Relaxed structures from a DFT study of these cases:
- a 2-atom Mo cluster on bare rutile TiO2(110)
- a single Mo adatom on bare rutile TiO2(110)
- a 3-atom Mo cluster on bare rutile TiO2(110)
- a 4-atom Mo cluster on bare rutile TiO2(110)
- a 5-atom Mo cluster on bare rutile TiO2(110)
- a 6-atom Mo cluster on bare rutile TiO2(110)

They can include metastable forms and reference structures, such as a clean host or a free molecule. Learned potentials proposed many of the starting structures, and made any amorphous part.

A slab (H12Mo3O78Ti36, net moment 1 μB), relaxed in rev-vdW-DF2 with the first 54 atoms held:
129
Lattice="10.9719 0 0 3.3121 10.4601 0 0 0 28.6" pbc="T T F"
H 0.693 0.504 2
H 3.074 2.247 2
H 5.455 3.991 2
H 7.836 5.734 2
H 10.216 7.477 2
H 12.597 9.221 2
H 6.2 1.511 2.433
O 2.484 1.582 2.391
O 4.865 3.325 2.391
H 8.581 3.255 2.433
H 10.962 4.998 2.433
O 7.245 5.068 2.391
H 2.371 6.741 2.433
O 9.626 6.812 2.391
H 4.751 8.485 2.433
O 12.007 8.555 2.391
H 7.132 10.228 2.433
O 3.415 10.298 2.391
O 6.676 0.872 3.001
O 9.057 2.615 3.001
O 11.438 4.358 3.001
O 2.846 6.102 3.001
O 5.227 7.845 3.001
O 7.608 9.588 3.001
Ti 0 0 4.27
Ti 5.486 0 4.27
O 9.032 0.152 4.27
O 4.321 1.591 4.27
Ti 2.381 1.743 4.27
Ti 7.867 1.743 4.27
O 11.413 1.895 4.27
O 6.701 3.335 4.27
Ti 4.761 3.487 4.27
Ti 10.247 3.487 4.27
O 2.821 3.639 4.27
O 9.082 5.078 4.27
Ti 1.656 5.23 4.27
Ti 7.142 5.23 4.27
O 5.202 5.382 4.27
O 11.463 6.822 4.27
Ti 4.037 6.973 4.27
Ti 9.523 6.973 4.27
O 7.583 7.125 4.27
O 2.871 8.565 4.27
Ti 6.417 8.717 4.27
Ti 11.903 8.717 4.27
O 9.964 8.869 4.27
O 5.252 10.308 4.27
O 6.676 0.872 5.538
O 9.057 2.615 5.538
O 11.438 4.358 5.538
O 2.846 6.102 5.538
O 5.227 7.845 5.538
O 7.608 9.588 5.538
O 2.415 1.718 6.308
O 4.809 3.483 6.305
O 7.157 5.191 6.308
O 9.556 6.949 6.312
O 11.934 8.692 6.326
O 3.335 10.432 6.324
O 8.646 0.681 7.55
Ti 1.234 0.891 7.457
O 11.032 2.432 7.545
Ti 3.66 2.658 7.47
Ti 8.289 6.039 7.496
O 7.187 7.676 7.536
Ti 10.695 7.821 7.461
Ti 13.11 9.579 7.493
Ti 6.69 0.86 7.643
O 4.744 1.001 7.606
Ti 9.081 2.603 7.576
O 7.146 2.753 7.62
O 2.44 4.191 7.57
Ti 5.978 4.375 7.649
O 9.518 4.5 7.617
O 4.796 5.934 7.588
Ti 2.842 6.093 7.568
O 11.882 6.247 7.602
Ti 5.252 7.846 7.576
O 3.295 8.001 7.577
O 9.576 9.403 7.551
O 5.683 9.743 7.589
Ti 11.46 4.34 7.746
Ti 7.631 9.571 7.665
O 4.775 3.427 8.832
O 7.168 5.29 8.838
O 2.345 1.732 8.87
O 9.534 7.015 8.882
O 11.932 8.704 8.912
O 3.323 10.442 8.907
O 6.733 0.756 9.587
O 9.168 2.513 9.561
O 11.495 4.302 9.624
O 2.818 6.132 9.59
O 5.254 7.879 9.57
O 7.656 9.495 9.622
Ti 2.336 1.722 10.651
O 6.759 3.29 10.67
O 5.148 5.325 10.735
Ti 4.035 7.011 10.704
Ti 9.6 6.957 10.662
Ti 11.95 8.663 10.698
Ti 3.337 10.433 10.693
Ti 8.019 1.669 10.795
Ti 4.764 3.267 10.771
O 4.222 1.466 10.898
O 9.185 5.121 10.92
Ti 7.187 5.194 10.86
O 2.829 3.515 11.015
Ti 6.536 8.814 11.008
Ti 5.594 0.002 11.12
O 9.089 0.075 11.11
O 11.414 1.802 11.099
Ti 10.262 3.499 11.083
Ti 1.697 5.17 11.107
O 11.508 6.83 11.076
O 2.907 8.561 11.091
O 10.088 8.864 11.123
O 5.229 10.269 11.068
O 7.785 7.167 11.253
O 8.888 2.738 12.121
O 6.57 1.187 12.168
O 11.468 4.329 12.194
O 3.044 5.914 12.181
O 5.449 7.546 12.174
O 7.653 9.614 12.199
Mo 6.617 3.353 12.682
Mo 4.949 5.098 12.736
Mo 6.852 6.369 13.029

A slab (H12Mo3O78Ti36, net moment 1.3 μB), relaxed in PBEsol with the first 54 atoms held:
129
Lattice="10.9719 0 0 3.3121 10.4601 0 0 0 28.6" pbc="T T F"
H 0.693 0.504 2
H 3.074 2.247 2
H 5.455 3.991 2
H 7.836 5.734 2
H 10.216 7.477 2
H 12.597 9.221 2
H 6.2 1.511 2.433
O 2.484 1.582 2.391
O 4.865 3.325 2.391
H 8.581 3.255 2.433
H 10.962 4.998 2.433
O 7.245 5.068 2.391
H 2.371 6.741 2.433
O 9.626 6.812 2.391
H 4.751 8.485 2.433
O 12.007 8.555 2.391
H 7.132 10.228 2.433
O 3.415 10.298 2.391
O 6.676 0.872 3.001
O 9.057 2.615 3.001
O 11.438 4.358 3.001
O 2.846 6.102 3.001
O 5.227 7.845 3.001
O 7.608 9.588 3.001
Ti 0 0 4.27
Ti 5.486 0 4.27
O 9.032 0.152 4.27
O 4.321 1.591 4.27
Ti 2.381 1.743 4.27
Ti 7.867 1.743 4.27
O 11.413 1.895 4.27
O 6.701 3.335 4.27
Ti 4.761 3.487 4.27
Ti 10.247 3.487 4.27
O 2.821 3.639 4.27
O 9.082 5.078 4.27
Ti 1.656 5.23 4.27
Ti 7.142 5.23 4.27
O 5.202 5.382 4.27
O 11.463 6.822 4.27
Ti 4.037 6.973 4.27
Ti 9.523 6.973 4.27
O 7.583 7.125 4.27
O 2.871 8.565 4.27
Ti 6.417 8.717 4.27
Ti 11.903 8.717 4.27
O 9.964 8.869 4.27
O 5.252 10.308 4.27
O 6.676 0.872 5.538
O 9.057 2.615 5.538
O 11.438 4.358 5.538
O 2.846 6.102 5.538
O 5.227 7.845 5.538
O 7.608 9.588 5.538
O 2.396 1.731 6.308
O 4.783 3.479 6.318
O 7.157 5.218 6.321
O 9.538 6.96 6.306
O 11.943 8.719 6.29
O 3.325 10.444 6.304
Ti 3.573 2.568 7.445
Ti 10.79 7.867 7.433
Ti 1.165 0.819 7.498
Ti 5.972 4.339 7.479
O 4.813 5.923 7.543
Ti 8.381 6.091 7.459
O 8.626 0.716 7.572
Ti 6.687 0.848 7.553
O 4.738 1.024 7.559
O 11.011 2.454 7.571
Ti 9.083 2.608 7.555
O 7.118 2.775 7.553
O 2.424 4.185 7.55
O 9.506 4.519 7.561
Ti 2.855 6.067 7.552
O 11.891 6.252 7.574
O 7.195 7.674 7.552
Ti 5.268 7.83 7.553
O 3.305 7.984 7.586
O 9.568 9.424 7.563
Ti 13.152 9.576 7.585
O 5.681 9.731 7.581
Ti 11.46 4.342 7.743
Ti 7.626 9.572 7.743
O 0.04 0.012 8.82
O 11.886 8.69 8.787
O 2.425 1.762 8.853
O 4.78 3.484 8.878
O 7.154 5.222 8.878
O 9.509 6.949 8.857
O 6.607 0.906 9.537
O 9.053 2.695 9.533
O 2.883 5.993 9.539
O 5.326 7.783 9.534
O 11.457 4.343 9.605
O 7.627 9.577 9.605
O 9.015 0.123 10.605
Ti 2.429 1.758 10.638
Ti 7.815 1.823 10.638
Ti 4.117 6.872 10.636
Ti 9.501 6.937 10.634
O 2.859 8.528 10.603
Ti 4.769 3.473 10.659
Ti 7.172 5.231 10.661
Ti 11.854 8.659 10.658
Ti 0.061 0.024 10.768
O 11.536 1.912 10.943
O 11.394 6.802 10.932
O 9.946 8.779 10.939
O 5.327 10.391 10.936
O 4.368 1.639 11.047
O 6.7 3.357 11.033
O 9.043 5.062 11.043
O 5.244 5.346 11.037
O 7.577 7.064 11.048
Ti 10.294 3.445 11.059
O 2.902 3.641 11.051
Ti 1.671 5.253 11.081
Ti 6.412 8.746 11.06
Ti 8.845 10.44 11.08
O 6.958 0.689 12.086
O 9.194 2.256 12.065
O 11.453 4.355 12.134
O 2.776 6.398 12.088
O 4.946 8.058 12.066
O 7.629 9.578 12.134
Mo 9.02 0.212 12.684
Mo 2.946 8.506 12.684
Mo 13.318 9.73 14.438

A slab (H12Mo3O78Ti36, net moment 1.3 μB), relaxed in rev-vdW-DF2 with the first 54 atoms held:
129
Lattice="10.9719 0 0 3.3121 10.4601 0 0 0 28.6" pbc="T T F"
H 0.693 0.504 2
H 3.074 2.247 2
H 5.455 3.991 2
H 7.836 5.734 2
H 10.216 7.477 2
H 12.597 9.221 2
H 6.2 1.511 2.433
O 2.484 1.582 2.391
O 4.865 3.325 2.391
H 8.581 3.255 2.433
H 10.962 4.998 2.433
O 7.245 5.068 2.391
H 2.371 6.741 2.433
O 9.626 6.812 2.391
H 4.751 8.485 2.433
O 12.007 8.555 2.391
H 7.132 10.228 2.433
O 3.415 10.298 2.391
O 6.676 0.872 3.001
O 9.057 2.615 3.001
O 11.438 4.358 3.001
O 2.846 6.102 3.001
O 5.227 7.845 3.001
O 7.608 9.588 3.001
Ti 0 0 4.27
Ti 5.486 0 4.27
O 9.032 0.152 4.27
O 4.321 1.591 4.27
Ti 2.381 1.743 4.27
Ti 7.867 1.743 4.27
O 11.413 1.895 4.27
O 6.701 3.335 4.27
Ti 4.761 3.487 4.27
Ti 10.247 3.487 4.27
O 2.821 3.639 4.27
O 9.082 5.078 4.27
Ti 1.656 5.23 4.27
Ti 7.142 5.23 4.27
O 5.202 5.382 4.27
O 11.463 6.822 4.27
Ti 4.037 6.973 4.27
Ti 9.523 6.973 4.27
O 7.583 7.125 4.27
O 2.871 8.565 4.27
Ti 6.417 8.717 4.27
Ti 11.903 8.717 4.27
O 9.964 8.869 4.27
O 5.252 10.308 4.27
O 6.676 0.872 5.538
O 9.057 2.615 5.538
O 11.438 4.358 5.538
O 2.846 6.102 5.538
O 5.227 7.845 5.538
O 7.608 9.588 5.538
O 2.401 1.725 6.321
O 4.787 3.474 6.33
O 7.161 5.213 6.333
O 9.541 6.954 6.319
O 11.94 8.714 6.305
O 3.331 10.444 6.318
Ti 1.159 0.832 7.524
Ti 3.561 2.586 7.468
Ti 5.959 4.357 7.505
Ti 8.367 6.109 7.481
Ti 10.781 7.877 7.461
O 8.629 0.712 7.591
Ti 6.674 0.86 7.572
O 4.739 1.022 7.589
O 11.014 2.451 7.596
Ti 9.075 2.625 7.57
O 7.119 2.773 7.577
O 2.427 4.182 7.576
O 9.507 4.517 7.59
O 4.814 5.922 7.564
Ti 2.844 6.081 7.572
O 11.89 6.25 7.602
O 7.196 7.671 7.577
Ti 5.255 7.846 7.57
O 3.304 7.984 7.602
O 9.569 9.42 7.589
Ti 13.133 9.601 7.602
O 5.683 9.732 7.607
Ti 11.454 4.345 7.8
Ti 7.625 9.578 7.8
O 11.892 8.691 8.825
O 0.035 0.008 8.858
O 2.427 1.759 8.889
O 4.782 3.483 8.916
O 7.153 5.219 8.916
O 9.511 6.946 8.894
O 6.612 0.904 9.58
O 9.055 2.688 9.575
O 2.885 5.995 9.58
O 5.321 7.784 9.574
O 11.458 4.345 9.658
O 7.629 9.575 9.658
O 9.016 0.121 10.677
Ti 2.43 1.755 10.684
Ti 7.825 1.813 10.675
Ti 4.775 3.473 10.707
Ti 7.168 5.226 10.708
Ti 4.114 6.88 10.674
Ti 9.505 6.935 10.679
O 2.862 8.524 10.674
Ti 11.859 8.658 10.705
Ti 0.063 0.02 10.816
O 11.535 1.91 10.998
O 11.399 6.798 10.982
O 9.948 8.78 10.992
O 5.329 10.385 10.988
O 4.37 1.634 11.099
O 6.704 3.352 11.087
Ti 10.287 3.444 11.137
O 2.902 3.639 11.106
O 9.047 5.058 11.096
O 5.244 5.346 11.094
O 7.578 7.064 11.104
Ti 6.415 8.735 11.137
Ti 1.679 5.247 11.158
Ti 8.848 10.444 11.157
O 9.191 2.268 12.141
O 4.961 8.047 12.141
O 6.951 0.69 12.165
O 11.456 4.351 12.22
O 2.779 6.386 12.165
O 7.63 9.575 12.22
Mo 9.019 0.206 12.784
Mo 2.944 8.502 12.783
Mo 13.306 9.716 14.559

A slab (H12Mo4O78Ti36), relaxed in r2SCAN+rVV10 with the first 54 atoms held:
130
Lattice="10.9719 0 0 3.3121 10.4601 0 0 0 28.6" pbc="T T F"
H 0.693 0.504 2
H 3.074 2.247 2
H 5.455 3.991 2
H 7.836 5.734 2
H 10.216 7.477 2
H 12.597 9.221 2
H 6.2 1.511 2.433
O 2.484 1.582 2.391
O 4.865 3.325 2.391
H 8.581 3.255 2.433
H 10.962 4.998 2.433
O 7.245 5.068 2.391
H 2.371 6.741 2.433
O 9.626 6.812 2.391
H 4.751 8.485 2.433
O 12.007 8.555 2.391
H 7.132 10.228 2.433
O 3.415 10.298 2.391
O 6.676 0.872 3.001
O 9.057 2.615 3.001
O 11.438 4.358 3.001
O 2.846 6.102 3.001
O 5.227 7.845 3.001
O 7.608 9.588 3.001
Ti 0 0 4.27
Ti 5.486 0 4.27
O 9.032 0.152 4.27
O 4.321 1.591 4.27
Ti 2.381 1.743 4.27
Ti 7.867 1.743 4.27
O 11.413 1.895 4.27
O 6.701 3.335 4.27
Ti 4.761 3.487 4.27
Ti 10.247 3.487 4.27
O 2.821 3.639 4.27
O 9.082 5.078 4.27
Ti 1.656 5.23 4.27
Ti 7.142 5.23 4.27
O 5.202 5.382 4.27
O 11.463 6.822 4.27
Ti 4.037 6.973 4.27
Ti 9.523 6.973 4.27
O 7.583 7.125 4.27
O 2.871 8.565 4.27
Ti 6.417 8.717 4.27
Ti 11.903 8.717 4.27
O 9.964 8.869 4.27
O 5.252 10.308 4.27
O 6.676 0.872 5.538
O 9.057 2.615 5.538
O 11.438 4.358 5.538
O 2.846 6.102 5.538
O 5.227 7.845 5.538
O 7.608 9.588 5.538
O 2.39 1.731 6.295
O 4.771 3.469 6.301
O 7.161 5.219 6.303
O 9.552 6.969 6.306
O 11.932 8.706 6.3
O 3.331 10.449 6.292
Ti 5.96 4.322 7.45
Ti 8.358 6.104 7.446
Ti 1.182 0.827 7.525
Ti 3.532 2.586 7.462
O 7.115 2.769 7.544
O 9.506 4.516 7.547
O 4.808 5.928 7.526
O 7.2 7.676 7.539
Ti 5.229 7.814 7.537
Ti 10.781 7.86 7.469
O 9.571 9.428 7.545
Ti 13.132 9.605 7.542
O 8.62 0.716 7.563
Ti 6.669 0.856 7.568
O 4.74 1.015 7.553
O 11.009 2.461 7.573
Ti 9.082 2.607 7.555
O 2.417 4.189 7.568
O 11.896 6.253 7.581
O 3.307 7.981 7.577
Ti 7.627 9.577 7.624
O 5.695 9.729 7.578
Ti 11.442 4.36 7.676
Ti 2.862 6.082 7.664
O 2.416 1.74 8.835
O 4.78 3.494 8.844
O 3.331 10.449 8.785
O 7.155 5.225 8.852
O 9.534 6.954 8.854
O 11.902 8.705 8.85
O 6.612 0.894 9.548
O 9.024 2.689 9.516
O 5.288 7.741 9.508
O 11.421 4.401 9.591
O 2.893 6.049 9.58
O 7.693 9.542 9.586
Ti 4.768 3.492 10.63
Ti 7.14 5.214 10.634
Ti 9.536 6.939 10.632
O 9.014 0.159 10.706
Ti 2.506 1.796 10.685
Ti 7.75 1.807 10.682
Ti 6.459 8.56 10.71
Ti 11.816 8.651 10.717
O 5.305 10.282 10.726
Ti 3.33 10.457 10.746
O 11.491 1.942 10.878
Ti 10.184 3.535 10.931
Ti 4.037 6.845 10.942
O 2.82 8.496 10.914
O 4.398 1.634 11.025
O 6.712 3.367 11.008
O 2.875 3.647 11.018
O 11.415 6.791 11.018
O 7.609 7.065 11.014
O 9.915 8.783 11.024
O 9.036 5.084 11.055
Ti 12.601 5.181 11.094
O 5.269 5.358 11.067
Ti 8.764 10.418 11.132
O 6.9 0.732 12.106
O 9.15 2.425 12.068
O 2.825 6.186 12.146
O 5.171 7.995 12.052
O 11.457 4.207 12.153
O 7.412 9.71 12.155
Mo 9.059 0.266 12.718
Mo 5.238 10.211 12.745
Mo 11.294 1.441 12.861
Mo 3.039 9.052 12.886

A slab (H12Mo4O78Ti36, net moment 2 μB), relaxed in r2SCAN+rVV10 with the first 54 atoms held:
130
Lattice="10.9719 0 0 3.3121 10.4601 0 0 0 28.6" pbc="T T F"
H 0.693 0.504 2
H 3.074 2.247 2
H 5.455 3.991 2
H 7.836 5.734 2
H 10.216 7.477 2
H 12.597 9.221 2
H 6.2 1.511 2.433
O 2.484 1.582 2.391
O 4.865 3.325 2.391
H 8.581 3.255 2.433
H 10.962 4.998 2.433
O 7.245 5.068 2.391
H 2.371 6.741 2.433
O 9.626 6.812 2.391
H 4.751 8.485 2.433
O 12.007 8.555 2.391
H 7.132 10.228 2.433
O 3.415 10.298 2.391
O 6.676 0.872 3.001
O 9.057 2.615 3.001
O 11.438 4.358 3.001
O 2.846 6.102 3.001
O 5.227 7.845 3.001
O 7.608 9.588 3.001
Ti 0 0 4.27
Ti 5.486 0 4.27
O 9.032 0.152 4.27
O 4.321 1.591 4.27
Ti 2.381 1.743 4.27
Ti 7.867 1.743 4.27
O 11.413 1.895 4.27
O 6.701 3.335 4.27
Ti 4.761 3.487 4.27
Ti 10.247 3.487 4.27
O 2.821 3.639 4.27
O 9.082 5.078 4.27
Ti 1.656 5.23 4.27
Ti 7.142 5.23 4.27
O 5.202 5.382 4.27
O 11.463 6.822 4.27
Ti 4.037 6.973 4.27
Ti 9.523 6.973 4.27
O 7.583 7.125 4.27
O 2.871 8.565 4.27
Ti 6.417 8.717 4.27
Ti 11.903 8.717 4.27
O 9.964 8.869 4.27
O 5.252 10.308 4.27
O 6.676 0.872 5.538
O 9.057 2.615 5.538
O 11.438 4.358 5.538
O 2.846 6.102 5.538
O 5.227 7.845 5.538
O 7.608 9.588 5.538
O 2.395 1.74 6.308
O 4.778 3.491 6.3
O 7.165 5.246 6.306
O 9.517 6.957 6.293
O 11.912 8.719 6.299
O 3.327 10.457 6.311
Ti 3.618 2.64 7.434
Ti 10.668 7.798 7.432
Ti 1.212 0.867 7.469
O 4.743 1.032 7.544
O 11.012 2.443 7.545
Ti 9.059 2.596 7.536
O 7.129 2.758 7.537
Ti 6.027 4.402 7.507
O 3.284 8.001 7.541
Ti 13.086 9.57 7.453
O 5.67 9.752 7.547
O 8.629 0.706 7.563
O 2.43 4.197 7.559
Ti 11.463 4.354 7.552
O 9.521 4.503 7.575
O 4.794 5.947 7.588
Ti 8.324 6.065 7.624
O 11.88 6.246 7.554
O 7.169 7.698 7.594
Ti 5.226 7.837 7.553
O 9.56 9.44 7.574
Ti 7.631 9.593 7.555
Ti 6.677 0.882 7.714
Ti 2.848 6.107 7.716
O 4.781 3.435 8.847
O 7.156 5.159 8.822
O 9.566 7.008 8.801
O 2.39 1.745 8.867
O 11.953 8.713 8.852
O 3.323 10.457 8.867
O 9.046 2.568 9.532
O 11.512 4.304 9.536
O 5.126 7.914 9.534
O 7.598 9.707 9.543
O 6.676 0.935 9.605
O 2.804 6.119 9.587
Ti 2.388 1.762 10.646
Ti 10.296 3.404 10.619
Ti 4.728 3.508 10.628
O 7.584 7.19 10.579
Ti 11.956 8.715 10.627
Ti 6.366 8.799 10.633
Ti 3.314 10.452 10.648
O 9.206 5.155 10.695
Ti 9.522 7.129 10.685
O 5.144 5.336 10.84
Ti 7.161 5.257 10.884
O 10.062 8.937 10.895
O 9.082 0.161 11.02
Ti 7.814 1.692 11.023
O 11.42 1.867 11.005
O 2.812 3.602 11.024
O 11.465 6.91 10.99
Ti 4.085 6.953 11.047
O 2.886 8.628 11.043
O 5.224 10.353 11.01
O 4.243 1.59 11.056
Ti 12.638 5.272 11.05
Ti 8.744 10.447 11.111
O 6.526 3.295 11.2
O 8.934 2.901 12.083
O 11.289 4.46 12.112
O 2.856 6.106 12.127
O 5.458 7.682 12.074
O 7.665 9.325 12.088
O 6.681 0.841 12.167
Mo 9.447 5.175 12.767
Mo 7.43 7.079 12.759
Mo 7.459 4.154 13.119
Mo 8.119 6.051 14.637

A slab (H12Mo4O78Ti36, net moment 2 μB), relaxed in r2SCAN+rVV10 with the first 54 atoms held:
130
Lattice="10.9719 0 0 3.3121 10.4601 0 0 0 28.6" pbc="T T F"
H 0.693 0.504 2
H 3.074 2.247 2
H 5.455 3.991 2
H 7.836 5.734 2
H 10.216 7.477 2
H 12.597 9.221 2
H 6.2 1.511 2.433
O 2.484 1.582 2.391
O 4.865 3.325 2.391
H 8.581 3.255 2.433
H 10.962 4.998 2.433
O 7.245 5.068 2.391
H 2.371 6.741 2.433
O 9.626 6.812 2.391
H 4.751 8.485 2.433
O 12.007 8.555 2.391
H 7.132 10.228 2.433
O 3.415 10.298 2.391
O 6.676 0.872 3.001
O 9.057 2.615 3.001
O 11.438 4.358 3.001
O 2.846 6.102 3.001
O 5.227 7.845 3.001
O 7.608 9.588 3.001
Ti 0 0 4.27
Ti 5.486 0 4.27
O 9.032 0.152 4.27
O 4.321 1.591 4.27
Ti 2.381 1.743 4.27
Ti 7.867 1.743 4.27
O 11.413 1.895 4.27
O 6.701 3.335 4.27
Ti 4.761 3.487 4.27
Ti 10.247 3.487 4.27
O 2.821 3.639 4.27
O 9.082 5.078 4.27
Ti 1.656 5.23 4.27
Ti 7.142 5.23 4.27
O 5.202 5.382 4.27
O 11.463 6.822 4.27
Ti 4.037 6.973 4.27
Ti 9.523 6.973 4.27
O 7.583 7.125 4.27
O 2.871 8.565 4.27
Ti 6.417 8.717 4.27
Ti 11.903 8.717 4.27
O 9.964 8.869 4.27
O 5.252 10.308 4.27
O 6.676 0.872 5.538
O 9.057 2.615 5.538
O 11.438 4.358 5.538
O 2.846 6.102 5.538
O 5.227 7.845 5.538
O 7.608 9.588 5.538
O 2.396 1.707 6.285
O 4.798 3.469 6.295
O 7.168 5.212 6.31
O 9.544 6.952 6.306
O 11.936 8.692 6.299
O 3.354 10.435 6.299
Ti 3.55 2.579 7.413
Ti 10.758 7.848 7.432
O 8.629 0.704 7.532
Ti 9.067 2.589 7.538
O 2.422 4.188 7.538
Ti 5.969 4.327 7.471
Ti 11.457 4.362 7.534
O 4.81 5.926 7.539
Ti 8.351 6.088 7.474
O 7.195 7.67 7.535
O 9.573 9.417 7.542
Ti 13.171 9.602 7.506
Ti 1.171 0.84 7.584
O 4.761 1.01 7.596
O 11.015 2.458 7.556
O 7.13 2.753 7.572
O 9.506 4.502 7.554
O 11.895 6.247 7.571
Ti 5.245 7.809 7.555
O 3.304 7.977 7.603
Ti 7.628 9.586 7.56
O 5.694 9.723 7.608
Ti 6.703 0.841 7.669
Ti 2.872 6.077 7.714
O 10.93 0.012 8.811
O 2.428 1.776 8.777
O 4.797 3.499 8.85
O 11.873 8.722 8.84
O 7.159 5.215 8.863
O 9.54 6.961 8.866
O 9.041 2.579 9.547
O 11.445 4.389 9.541
O 5.286 7.718 9.549
O 6.764 0.826 9.608
O 2.88 6.018 9.598
O 7.734 9.506 9.565
Ti 2.556 1.707 10.612
Ti 4.84 3.501 10.635
Ti 10.214 3.544 10.615
Ti 9.555 6.932 10.649
Ti 11.915 8.62 10.617
O 5.367 10.295 10.624
O 11.552 1.937 10.7
Ti 7.141 5.186 10.659
Ti 6.515 8.593 10.665
O 2.826 8.486 10.829
Ti 3.373 10.397 10.836
O 4.422 1.604 10.907
Ti 7.793 1.644 10.972
O 2.923 3.587 10.984
O 9.091 5.052 11.016
Ti 1.745 5.188 11.047
O 11.446 6.777 11.017
O 7.64 7.059 11.038
O 6.777 3.327 11.052
O 5.275 5.361 11.082
Ti 4.06 6.977 11.056
O 9.964 8.757 11.065
Ti 8.768 10.372 11.133
O 12.276 10.417 11.169
O 9.408 2.311 12.132
O 11.516 4.134 12.121
O 2.864 6.088 12.14
O 5.138 8.111 12.091
O 7.391 9.678 12.124
O 6.69 0.832 12.166
Mo 11.603 2.18 12.742
Mo 5.13 10.163 12.814
Mo 10.045 0.524 13.03
Mo 1.077 0.601 14.658

A slab (H12Mo4O78Ti36, net moment 0.5 μB), relaxed in r2SCAN+rVV10 with the first 54 atoms held:
130
Lattice="10.9719 0 0 3.3121 10.4601 0 0 0 28.6" pbc="T T F"
H 0.693 0.504 2
H 3.074 2.247 2
H 5.455 3.991 2
H 7.836 5.734 2
H 10.216 7.477 2
H 12.597 9.221 2
H 6.2 1.511 2.433
O 2.484 1.582 2.391
O 4.865 3.325 2.391
H 8.581 3.255 2.433
H 10.962 4.998 2.433
O 7.245 5.068 2.391
H 2.371 6.741 2.433
O 9.626 6.812 2.391
H 4.751 8.485 2.433
O 12.007 8.555 2.391
H 7.132 10.228 2.433
O 3.415 10.298 2.391
O 6.676 0.872 3.001
O 9.057 2.615 3.001
O 11.438 4.358 3.001
O 2.846 6.102 3.001
O 5.227 7.845 3.001
O 7.608 9.588 3.001
Ti 0 0 4.27
Ti 5.486 0 4.27
O 9.032 0.152 4.27
O 4.321 1.591 4.27
Ti 2.381 1.743 4.27
Ti 7.867 1.743 4.27
O 11.413 1.895 4.27
O 6.701 3.335 4.27
Ti 4.761 3.487 4.27
Ti 10.247 3.487 4.27
O 2.821 3.639 4.27
O 9.082 5.078 4.27
Ti 1.656 5.23 4.27
Ti 7.142 5.23 4.27
O 5.202 5.382 4.27
O 11.463 6.822 4.27
Ti 4.037 6.973 4.27
Ti 9.523 6.973 4.27
O 7.583 7.125 4.27
O 2.871 8.565 4.27
Ti 6.417 8.717 4.27
Ti 11.903 8.717 4.27
O 9.964 8.869 4.27
O 5.252 10.308 4.27
O 6.676 0.872 5.538
O 9.057 2.615 5.538
O 11.438 4.358 5.538
O 2.846 6.102 5.538
O 5.227 7.845 5.538
O 7.608 9.588 5.538
O 2.393 1.734 6.297
O 4.771 3.468 6.3
O 7.163 5.221 6.298
O 9.549 6.968 6.306
O 11.933 8.708 6.3
O 3.33 10.449 6.292
Ti 8.358 6.104 7.45
Ti 1.188 0.83 7.522
Ti 3.54 2.591 7.468
Ti 9.079 2.618 7.546
O 7.113 2.77 7.539
Ti 5.957 4.336 7.451
O 9.504 4.521 7.542
O 4.807 5.924 7.521
O 7.201 7.671 7.537
Ti 5.235 7.822 7.539
Ti 10.787 7.863 7.465
O 9.575 9.423 7.545
Ti 13.134 9.616 7.542
O 8.624 0.71 7.566
Ti 6.672 0.864 7.573
O 4.736 1.016 7.554
O 11.011 2.456 7.569
O 2.419 4.185 7.567
O 11.892 6.26 7.576
O 3.3 7.988 7.579
Ti 7.637 9.578 7.611
O 5.69 9.731 7.575
Ti 11.45 4.353 7.665
Ti 2.86 6.092 7.65
O 2.414 1.741 8.838
O 4.789 3.5 8.844
O 7.147 5.22 8.845
O 11.898 8.707 8.85
O 3.332 10.454 8.784
O 9.53 6.952 8.854
O 9.023 2.693 9.51
O 5.29 7.737 9.506
O 6.612 0.893 9.55
O 11.424 4.398 9.583
O 2.891 6.045 9.577
O 7.694 9.539 9.576
Ti 4.819 3.528 10.637
Ti 7.113 5.192 10.64
Ti 9.522 6.923 10.628
O 9.015 0.155 10.702
Ti 2.51 1.797 10.688
Ti 7.774 1.817 10.678
Ti 6.484 8.56 10.706
Ti 11.816 8.653 10.714
O 5.307 10.29 10.717
Ti 3.333 10.459 10.74
O 11.501 1.942 10.878
Ti 10.197 3.554 10.929
Ti 4.044 6.856 10.929
O 2.814 8.502 10.901
O 4.384 1.637 11.006
O 2.878 3.636 11
O 11.409 6.801 11.006
O 7.627 7.079 11.015
O 9.922 8.773 11.016
O 6.715 3.337 11.066
O 9.059 5.095 11.052
Ti 1.651 5.185 11.076
O 5.243 5.371 11.12
Ti 8.778 10.435 11.121
O 5.164 8.013 12.048
O 6.901 0.712 12.107
O 9.162 2.423 12.06
O 11.468 4.214 12.142
O 2.813 6.201 12.136
O 7.414 9.711 12.139
Mo 9.061 0.26 12.713
Mo 5.245 10.207 12.731
Mo 11.297 1.435 12.858
Mo 3.037 9.045 12.876
